Relaxed structures from a DFT study of one added water molecule (whole or as two hydroxyls) in amorphous In-Ga oxide (In:Ga = 1:1)

They can include metastable forms and reference structures, such as a clean host or a free molecule. Learned potentials proposed many of the starting structures, and made any amorphous part.

A periodic cell (Ga36H2In36O109), relaxed in r2SCAN:
183
Lattice="13.2311 0 0 0 13.2311 0 0 0 13.2311" pbc="T T T"
O 8.303 9.624 0.049
In 3.062 0.7 0.073
Ga 0.877 3.379 0.084
O 6.608 3.977 0.118
In 11.305 1.175 0.243
O 6.827 6.848 0.21
O 9.013 5.109 0.277
In 4.841 10.585 0.435
H 12.968 12.41 0.736
In 10.87 4.471 0.796
O 4.221 8.584 0.835
O 12.519 5.59 0.941
O 12.843 2.443 1.065
O 1.819 4.581 1.068
O 9.351 11.805 1.11
O 4.513 5.782 1.246
Ga 7.526 5.2 1.329
O 1.764 7.595 1.33
Ga 0.249 9.11 1.252
O 12.36 12.882 1.337
O 6.3 11.605 1.448
In 5.984 2.491 1.53
O 11.858 10.071 1.697
O 1.99 0.694 1.866
O 9.904 1.318 1.863
In 5.593 7.454 1.953
In 7.929 10.369 1.983
Ga 3.382 4.613 2.055
O 1.538 10.006 2.245
O 4.065 2.927 2.27
Ga 2.974 8.83 2.32
In 0.723 6.008 2.422
O 4.24 0.069 2.542
Ga 9.374 12.899 2.562
O 7.167 3.865 2.69
O 4.02 10.419 2.699
In 2.482 11.9 2.68
In 0.177 1.137 2.812
O 10.408 4.078 2.805
O 7.144 6.343 2.776
O 12.891 7.962 2.829
Ga 11.058 8.683 2.807
O 9.341 9.269 2.94
Ga 12.115 11.415 2.942
Ga 5.983 12.72 2.895
O 6.725 1.215 3.063
O 6.63 8.979 3.147
O 10.322 6.922 3.228
Ga 3.316 1.553 3.289
Ga 10.353 2.353 3.345
O 2.464 5.311 3.498
O 7.938 12.101 3.494
O 0.449 12.229 3.548
O 4.004 7.851 3.634
O 10.749 12.401 3.678
In 8.415 7.651 3.909
O 1.66 2.187 4.004
Ga 10.983 5.412 3.986
O 11.923 1.772 4.144
Ga 6.648 4.958 4.13
O 12.809 5.376 4.069
O 11.788 9.902 4.28
In 5.131 9.802 4.384
Ga 0.05 8.65 4.535
O 9.26 1.571 4.61
O 5.532 11.958 4.621
Ga 7.419 1.79 4.736
O 4.863 5.043 4.687
Ga 3.421 6.35 4.688
O 2.68 12.4 4.808
O 4.265 1.567 4.975
O 1.48 7.228 4.988
O 7.699 6.067 5.214
O 1.234 9.85 5.227
In 10.955 0.293 5.472
O 6.893 3.439 5.462
Ga 1.105 11.669 5.473
Ga 4.239 13.006 5.546
O 10.556 4.781 5.649
O 9.284 8.471 5.645
In 7.508 11.931 5.578
Ga 1.448 2.769 5.699
Ga 0.123 6.058 5.697
O 12.251 7.745 5.856
In 4.746 3.378 6.023
O 12.714 12.398 6.049
O 6.969 0.639 6.121
O 3.999 9.725 6.134
O 6.811 9.99 6.112
In 10.719 9.992 6.063
O 0.18 3.996 6.325
O 9.583 11.977 6.316
In 8.602 4.723 6.46
O 3.571 6.805 6.526
In 2.323 8.555 6.506
O 2.761 3.586 6.729
Ga 8.075 8.795 6.919
O 1.469 1.355 6.978
In 11.469 3.366 6.977
O 11.711 1.294 7.248
O 9.428 2.986 7.289
O 4.51 12.791 7.344
Ga 0.06 0.251 7.442
O 1.582 11.552 7.429
O 0.371 6.397 7.507
Ga 12.589 8.005 7.728
In 5.269 9.411 7.672
O 12.042 9.92 7.686
O 9.277 9.838 7.88
O 4.699 2.415 7.979
O 6.84 8.123 8.061
In 6.148 0.706 8.151
Ga 2.833 2.05 8.187
O 8.713 5.809 8.183
O 1.092 8.869 8.181
Ga 9.091 11.724 8.153
In 0.893 4.593 8.342
Ga 3.895 6.31 8.292
O 5.454 5.274 8.387
O 7.348 12.133 8.38
Ga 0.289 10.774 8.648
O 12.065 4.24 8.843
In 3.194 11.986 8.77
O 7.086 2.503 8.876
O 3.897 8.107 8.927
Ga 8.904 2.628 8.975
O 11.274 7.662 8.997
O 13.082 12.615 9.064
O 2.626 5.375 9.197
Ga 5.714 3.674 9.348
In 7.09 6.452 9.354
O 4.871 10.555 9.362
O 10.403 11.69 9.36
O 2.659 0.645 9.459
O 1.68 2.918 9.462
H 7.81 9.213 9.502
In 10.619 9.588 9.607
O 9.464 1.006 9.652
In 10.195 5.994 9.667
In 11.402 0.135 10.034
In 1.73 8.632 10.137
O 1.994 10.88 10.133
O 9.605 3.831 10.183
O 12.857 9.718 10.233
O 5.697 0.183 10.252
O 8.009 9.774 10.264
In 6.593 11.459 10.397
O 8.683 7.108 10.624
Ga 4.732 8.979 10.637
Ga 1.325 1.31 10.682
O 6.833 4.734 10.67
O 12.68 1.638 10.775
O 4.7 3.01 10.751
In 11.792 3.567 10.852
O 5.864 7.494 10.867
In 2.695 4.105 10.954
Ga 8.784 0.545 11.341
O 11.215 5.551 11.434
O 1.327 7.047 11.364
Ga 5.726 1.581 11.465
O 3.18 8.954 11.612
O 10.614 10.195 11.701
O 8.081 12.146 11.681
O 7.6 1.863 11.81
O 0.441 4.318 11.757
O 5.745 10.088 11.846
In 8.404 3.837 11.931
O 3.686 5.617 11.864
Ga 1.869 11.409 11.94
O 10.476 0.023 11.99
In 7.593 8.284 11.951
Ga 12.364 9.827 12.038
O 1.482 13.207 11.959
O 2.163 2.413 12.253
In 5.643 5.553 12.268
In 12.872 6.382 12.26
O 10.569 2.958 12.599
Ga 9.293 11.089 12.643
In 2.902 7.232 12.848
O 0.511 10.652 12.916
O 12.539 8.298 13.053
O 5.067 1.313 13.166
O 3.219 11.762 13.222

A periodic cell (Ga36H2In36O109), relaxed in HSE06:
183
Lattice="13.2311 0 0 0 13.2311 0 0 0 13.2311" pbc="T T T"
O 8.244 9.608 0.043
O 3.176 11.761 0.029
In 3.09 0.723 0.072
Ga 0.899 3.371 0.08
O 6.61 3.964 0.116
O 6.804 6.834 0.219
In 11.321 1.182 0.256
O 8.999 5.096 0.282
In 4.797 10.578 0.439
H 12.888 12.322 0.692
In 10.865 4.509 0.792
O 4.216 8.555 0.832
O 12.493 5.652 0.943
O 12.886 2.399 1.048
O 1.794 4.54 1.139
O 9.33 11.759 1.094
Ga 7.504 5.205 1.328
O 4.589 5.703 1.332
O 1.772 7.532 1.347
Ga 0.211 9.027 1.326
O 12.347 12.847 1.324
In 5.977 2.504 1.544
O 6.269 11.559 1.466
O 11.846 10.023 1.723
O 9.894 1.288 1.847
O 2.01 0.682 1.855
In 5.578 7.43 1.977
In 7.903 10.344 1.983
Ga 3.38 4.596 2.089
O 1.548 9.987 2.132
O 4.062 2.905 2.283
Ga 2.964 8.798 2.307
In 0.724 5.962 2.439
O 4.239 0.047 2.543
Ga 9.382 12.862 2.531
In 2.475 11.883 2.638
O 7.162 3.871 2.683
O 3.984 10.393 2.7
In 0.199 1.112 2.781
O 10.444 4.063 2.795
O 7.157 6.347 2.786
O 12.888 7.936 2.862
Ga 11.035 8.677 2.866
O 9.306 9.226 2.918
Ga 12.12 11.413 2.91
Ga 5.981 12.715 2.886
O 6.722 1.21 3.056
O 6.604 8.966 3.168
Ga 3.315 1.526 3.288
Ga 10.356 2.332 3.314
O 10.323 6.918 3.284
O 2.467 5.297 3.534
O 7.94 12.094 3.477
O 0.462 12.195 3.517
O 3.987 7.834 3.631
O 10.74 12.362 3.664
In 8.408 7.638 3.933
O 1.659 2.156 4.003
Ga 10.989 5.391 3.998
O 11.924 1.72 4.077
Ga 6.661 4.946 4.135
O 12.811 5.371 4.083
O 11.77 9.875 4.3
In 5.109 9.806 4.369
O 9.275 1.572 4.598
Ga 0.034 8.623 4.573
O 5.538 11.943 4.609
Ga 7.433 1.777 4.729
O 4.883 5.039 4.71
Ga 3.437 6.338 4.702
O 2.687 12.376 4.786
O 4.268 1.542 4.967
O 1.464 7.222 5.02
O 7.724 6.04 5.214
O 1.234 9.834 5.208
In 10.965 0.278 5.428
O 6.901 3.42 5.45
Ga 1.119 11.653 5.458
Ga 4.241 12.984 5.534
In 7.52 11.931 5.552
Ga 1.449 2.767 5.687
O 10.569 4.766 5.66
Ga 0.127 6.04 5.719
O 9.254 8.518 5.653
O 12.24 7.721 5.881
In 4.763 3.345 5.993
O 12.735 12.399 6.021
O 6.989 0.622 6.114
O 4.016 9.681 6.122
In 10.707 10.002 6.075
O 6.816 10.035 6.155
O 0.201 4.002 6.336
O 9.588 11.965 6.319
In 8.627 4.741 6.484
O 3.552 6.797 6.534
In 2.322 8.555 6.505
O 2.789 3.55 6.704
Ga 8.068 8.841 6.947
O 1.455 1.367 6.967
In 11.48 3.372 6.995
O 11.706 1.306 7.162
O 9.442 3.025 7.326
O 4.516 12.794 7.333
Ga 0.041 0.275 7.404
O 1.602 11.514 7.416
O 0.343 6.376 7.533
Ga 12.583 7.989 7.741
In 5.269 9.421 7.675
O 12.042 9.916 7.678
O 9.278 9.852 7.922
O 4.729 2.425 7.959
In 6.154 0.708 8.148
Ga 2.854 2.066 8.147
O 6.833 8.129 8.055
O 8.703 5.813 8.212
O 1.087 8.854 8.177
Ga 9.097 11.741 8.165
Ga 3.899 6.326 8.297
In 0.898 4.596 8.365
O 5.457 5.295 8.419
O 7.373 12.177 8.43
Ga 0.289 10.789 8.62
In 3.187 11.998 8.756
O 7.099 2.501 8.889
O 12.102 4.186 8.855
O 3.91 8.122 8.916
Ga 8.915 2.645 9.001
O 11.262 7.677 9.011
O 13.065 12.623 9.011
O 2.641 5.379 9.202
Ga 5.732 3.68 9.34
O 4.86 10.574 9.343
O 2.662 0.662 9.395
In 7.068 6.47 9.365
O 10.417 11.709 9.367
O 1.732 2.942 9.456
H 7.777 9.231 9.515
In 10.667 9.617 9.595
O 9.508 1.033 9.664
In 10.16 6.033 9.703
In 11.431 0.144 10.048
In 1.69 8.674 10.143
O 1.993 10.91 10.138
O 9.606 3.851 10.215
O 12.861 9.753 10.228
O 5.695 0.202 10.256
O 7.918 9.774 10.296
In 6.572 11.485 10.411
Ga 1.365 1.367 10.641
O 8.643 7.107 10.645
Ga 4.713 9.007 10.627
O 12.717 1.656 10.731
O 4.722 3.024 10.745
O 6.824 4.753 10.688
In 11.801 3.582 10.867
O 5.832 7.513 10.882
In 2.738 4.121 10.951
Ga 8.813 0.547 11.336
O 1.322 7.048 11.324
O 11.239 5.585 11.411
Ga 5.746 1.595 11.466
O 3.153 8.963 11.594
O 10.59 10.155 11.699
O 8.101 12.153 11.665
O 7.624 1.865 11.799
O 0.429 4.331 11.783
O 5.673 10.145 11.842
O 1.617 0.06 11.901
In 8.386 3.845 11.936
Ga 1.838 11.483 11.931
O 10.509 0.063 11.985
O 3.665 5.602 11.967
In 7.553 8.269 11.954
Ga 12.363 9.909 12.045
O 2.204 2.469 12.254
In 5.631 5.541 12.288
In 12.886 6.395 12.255
O 10.623 2.984 12.622
Ga 9.251 11.044 12.628
In 2.862 7.272 12.816
O 0.369 10.936 12.856
O 12.679 8.363 12.999
O 5.082 1.328 13.166

A periodic cell (Ga36H2In36O109), relaxed in r2SCAN:
183
Lattice="13.2311 0 0 0 13.2311 0 0 0 13.2311" pbc="T T T"
H 10.755 7.86 0.012
In 3.071 0.689 0.085
Ga 0.912 3.374 0.052
O 3.131 11.731 0.148
O 6.777 3.877 0.19
In 11.249 1.035 0.305
H 9.813 6.597 0.334
O 6.948 6.692 0.259
O 9.839 7.583 0.286
O 9.201 5.021 0.402
In 4.845 10.614 0.493
O 4.312 8.558 0.831
In 11.08 4.19 0.897
O 12.524 5.593 0.901
O 12.774 2.565 1.027
O 1.878 4.596 0.988
O 9.307 11.834 1.101
O 4.645 5.681 1.243
Ga 0.236 9.127 1.172
O 1.793 7.595 1.256
Ga 7.671 5.146 1.432
O 6.292 11.656 1.488
O 12.28 13.026 1.534
In 6.006 2.489 1.613
O 11.832 10.082 1.605
O 1.973 0.766 1.855
O 9.793 1.341 1.922
Ga 3.407 4.598 2.029
In 5.646 7.417 1.99
In 7.896 10.386 2
O 1.528 9.965 2.238
O 4.077 2.923 2.297
Ga 2.987 8.814 2.287
In 0.742 6.014 2.364
O 4.21 0.072 2.539
In 2.442 11.894 2.609
Ga 9.353 12.888 2.611
O 12.882 7.943 2.721
Ga 11.039 8.705 2.749
O 4.009 10.411 2.69
Ga 12.089 11.542 2.742
In 0.121 1.134 2.795
O 7.206 3.868 2.785
O 7.23 6.364 2.829
O 10.408 4.073 2.874
Ga 5.946 12.74 2.943
O 9.323 9.307 2.956
O 6.692 1.228 3.143
O 6.629 8.989 3.203
Ga 3.261 1.55 3.273
Ga 10.304 2.346 3.408
O 2.486 5.309 3.444
O 10.323 6.981 3.357
O 7.904 12.109 3.535
O 0.443 12.186 3.542
O 4.029 7.825 3.59
O 10.674 12.289 3.765
O 1.604 2.195 3.983
O 12.829 5.344 4.004
Ga 10.997 5.441 4.025
In 8.447 7.735 4.044
O 11.881 1.768 4.189
Ga 6.679 5.01 4.192
O 11.821 9.87 4.168
Ga 0.044 8.629 4.432
In 5.101 9.823 4.397
O 9.229 1.565 4.686
O 4.875 5.067 4.695
Ga 3.418 6.355 4.666
O 5.489 11.979 4.651
Ga 7.397 1.834 4.791
O 2.643 12.376 4.779
O 1.531 7.205 4.896
O 4.202 1.579 4.977
O 1.183 9.808 5.229
O 7.734 6.118 5.281
Ga 1.035 11.635 5.374
In 10.917 0.303 5.5
O 6.885 3.483 5.523
Ga 0.18 6.026 5.626
In 7.468 11.976 5.618
Ga 4.164 13.016 5.55
Ga 1.413 2.753 5.682
O 10.567 4.811 5.692
O 12.296 7.656 5.747
O 9.291 8.726 5.783
In 10.783 10.236 5.883
In 4.711 3.39 6.011
O 12.61 12.304 6.037
O 3.944 9.707 6.123
O 6.931 0.681 6.163
O 6.766 10.084 6.195
O 0.167 4.008 6.296
O 9.511 11.946 6.444
In 8.613 4.757 6.523
O 3.569 6.795 6.531
In 2.273 8.508 6.48
O 2.721 3.593 6.709
O 1.444 1.346 6.954
In 11.484 3.346 6.966
Ga 8.04 8.936 7.054
O 11.741 1.274 7.24
O 9.44 2.994 7.297
Ga 0.08 0.169 7.407
O 0.499 6.432 7.424
O 1.475 11.591 7.38
O 4.438 12.856 7.354
Ga 12.575 7.977 7.601
O 11.914 9.863 7.596
In 5.216 9.36 7.659
O 6.711 7.958 7.82
O 4.675 2.501 7.996
In 6.068 0.836 8.143
Ga 2.818 2.065 8.16
O 1.039 8.915 8.152
In 0.919 4.616 8.303
O 8.685 5.765 8.294
Ga 3.92 6.333 8.307
Ga 9.021 11.743 8.31
O 8.825 9.864 8.423
O 5.511 5.397 8.533
O 7.307 12.314 8.513
Ga 0.16 10.727 8.587
In 3.094 11.978 8.717
O 12.085 4.26 8.826
O 7.101 2.59 8.916
O 11.338 7.574 8.891
Ga 8.927 2.626 8.981
O 3.876 8.114 8.972
O 13.072 12.571 9.047
O 2.629 5.41 9.197
O 4.864 10.584 9.296
O 2.625 0.651 9.412
In 7.161 6.678 9.42
O 10.454 11.623 9.369
O 1.707 2.95 9.457
Ga 5.86 3.845 9.462
O 9.505 0.988 9.612
In 10.269 5.956 9.62
In 10.557 9.432 9.585
In 11.425 0.081 10.039
In 1.853 8.644 10.061
O 1.996 10.852 10.142
O 9.658 3.791 10.202
O 12.729 9.74 10.165
O 5.541 0.394 10.255
O 8.955 7.532 10.443
In 6.361 11.729 10.38
Ga 1.351 1.307 10.669
Ga 4.852 9.106 10.705
O 12.706 1.606 10.754
In 11.82 3.526 10.833
O 7.014 4.906 10.788
O 4.831 3.222 10.878
In 2.717 4.163 10.942
O 6.152 7.803 10.937
Ga 8.795 0.509 11.271
O 1.336 7.127 11.345
O 11.225 5.519 11.408
O 8.117 12.059 11.435
Ga 5.745 1.699 11.531
O 3.26 8.984 11.6
O 0.476 4.324 11.719
O 10.493 10.077 11.731
O 7.64 1.832 11.787
O 3.782 5.704 11.796
O 5.579 10.462 11.8
O 1.57 13.177 11.92
In 8.54 3.777 12.007
Ga 12.302 9.796 11.971
Ga 1.885 11.367 11.967
O 10.44 13.167 11.984
O 2.19 2.414 12.221
In 12.906 6.351 12.211
In 8.017 8.01 12.223
In 5.668 5.381 12.407
O 10.574 2.838 12.584
Ga 9.234 11.116 12.626
In 2.945 7.284 12.787
O 0.575 10.408 12.818
O 12.386 8.243 13.004
O 5.071 1.355 13.204
O 8.01 9.787 13.192

A periodic cell (Ga36H2In36O109), relaxed in HSE06:
183
Lattice="13.2311 0 0 0 13.2311 0 0 0 13.2311" pbc="T T T"
Ga 0.913 3.389 0.045
In 3.062 0.69 0.078
O 3.13 11.738 0.139
O 6.772 3.855 0.198
In 11.266 1.061 0.301
H 9.791 6.577 0.307
O 6.915 6.671 0.262
O 9.82 7.558 0.261
O 9.189 5.011 0.407
In 4.823 10.619 0.519
O 4.313 8.55 0.834
In 11.082 4.21 0.892
O 12.535 5.593 0.883
O 12.782 2.568 1.014
O 1.865 4.571 1.033
O 9.296 11.807 1.088
O 1.795 7.579 1.247
Ga 0.222 9.132 1.175
O 4.674 5.632 1.291
Ga 7.654 5.141 1.433
O 6.284 11.624 1.513
O 12.291 13.043 1.517
In 5.994 2.489 1.63
O 11.836 10.082 1.633
O 1.988 0.753 1.853
O 9.793 1.326 1.901
In 5.625 7.396 2.005
In 7.893 10.368 1.997
Ga 3.397 4.584 2.054
O 1.54 9.963 2.2
O 4.077 2.912 2.323
Ga 2.978 8.798 2.278
In 0.737 6.014 2.364
O 4.208 0.05 2.554
In 2.442 11.884 2.618
Ga 9.359 12.872 2.582
O 12.888 7.952 2.731
O 3.995 10.398 2.692
Ga 12.106 11.565 2.718
In 0.139 1.136 2.773
O 7.199 3.866 2.78
O 7.221 6.359 2.829
Ga 11.041 8.713 2.78
O 10.433 4.06 2.864
O 9.306 9.275 2.941
Ga 5.947 12.734 2.945
O 6.69 1.221 3.142
O 6.616 8.976 3.207
Ga 3.266 1.529 3.281
Ga 10.307 2.33 3.384
O 10.328 6.978 3.374
O 2.475 5.318 3.454
O 7.916 12.104 3.522
O 0.456 12.177 3.529
O 4.014 7.811 3.579
O 10.685 12.288 3.732
O 1.611 2.168 3.99
Ga 10.999 5.431 4.023
O 12.827 5.364 4.007
In 8.443 7.71 4.034
O 11.885 1.741 4.139
Ga 6.675 4.988 4.196
O 11.8 9.85 4.2
In 5.095 9.817 4.381
Ga 0.035 8.618 4.456
O 5.498 11.96 4.646
O 9.241 1.562 4.673
O 4.874 5.051 4.703
Ga 3.417 6.345 4.67
Ga 7.41 1.818 4.794
O 2.653 12.354 4.785
O 1.512 7.209 4.92
O 4.204 1.55 4.981
O 1.187 9.802 5.222
O 7.74 6.091 5.267
Ga 1.047 11.626 5.38
In 10.94 0.282 5.454
O 6.878 3.46 5.514
Ga 0.17 6.027 5.639
In 7.48 11.965 5.589
Ga 4.174 12.991 5.556
Ga 1.415 2.748 5.68
O 10.57 4.805 5.688
O 12.288 7.659 5.776
O 9.25 8.704 5.781
In 10.751 10.172 5.9
In 4.713 3.359 5.992
O 12.652 12.333 6.025
O 3.972 9.656 6.106
O 6.947 0.656 6.16
O 6.773 10.113 6.234
O 0.171 3.999 6.289
O 9.517 11.92 6.416
In 8.631 4.784 6.535
O 3.537 6.768 6.521
In 2.277 8.511 6.479
O 2.732 3.575 6.699
O 1.44 1.35 6.959
In 11.481 3.354 6.968
Ga 8.027 8.949 7.072
O 11.719 1.288 7.174
O 9.44 3.038 7.323
Ga 0.05 0.214 7.391
O 0.445 6.396 7.445
O 1.507 11.538 7.389
O 4.454 12.822 7.359
Ga 12.57 7.961 7.629
O 11.917 9.873 7.59
In 5.21 9.37 7.671
O 6.703 7.98 7.843
O 4.679 2.469 7.961
In 6.074 0.837 8.14
O 1.027 8.889 8.146
Ga 2.827 2.064 8.15
In 0.918 4.596 8.302
O 8.663 5.778 8.307
Ga 3.897 6.327 8.292
Ga 9.02 11.756 8.281
O 8.864 9.876 8.408
O 5.488 5.408 8.571
Ga 0.174 10.739 8.562
O 7.33 12.35 8.553
In 3.087 11.993 8.721
O 12.117 4.195 8.821
O 7.096 2.602 8.925
O 11.3 7.612 8.908
O 3.828 8.119 8.904
Ga 8.923 2.663 9.001
O 13.066 12.591 9.01
O 2.611 5.416 9.203
O 4.907 10.574 9.321
O 10.449 11.682 9.344
O 2.624 0.655 9.403
In 7.125 6.685 9.433
O 1.737 2.954 9.455
Ga 5.879 3.864 9.494
In 10.616 9.522 9.547
O 9.538 1.046 9.639
In 10.216 6.012 9.659
In 11.441 0.106 10.043
In 1.918 8.648 10.019
O 12.727 9.8 10.148
O 2.028 10.852 10.148
O 9.643 3.835 10.224
O 5.547 0.411 10.26
In 6.376 11.767 10.402
O 8.877 7.468 10.484
Ga 1.362 1.325 10.665
O 12.721 1.63 10.735
Ga 4.894 9.178 10.748
In 11.823 3.549 10.826
O 6.983 4.912 10.818
O 4.828 3.222 10.879
In 2.718 4.167 10.937
O 6.14 7.845 10.934
Ga 8.821 0.522 11.275
O 1.327 7.194 11.34
O 11.269 5.546 11.366
O 8.139 12.074 11.443
Ga 5.748 1.706 11.542
O 3.291 8.984 11.581
O 0.492 4.346 11.718
O 10.503 10.097 11.702
O 7.647 1.834 11.787
O 5.584 10.532 11.838
O 3.75 5.679 11.866
O 1.59 13.187 11.905
In 8.531 3.777 12.018
Ga 12.31 9.796 11.955
Ga 1.879 11.377 11.966
O 10.472 13.209 11.979
O 2.186 2.422 12.219
In 12.923 6.37 12.205
In 7.973 7.987 12.24
In 5.637 5.34 12.446
O 10.595 2.869 12.584
Ga 9.222 11.086 12.618
In 2.929 7.316 12.765
O 0.564 10.424 12.809
O 12.384 8.254 13.001
O 5.055 1.365 13.209
H 10.728 7.843 13.227
O 8.012 9.762 13.192
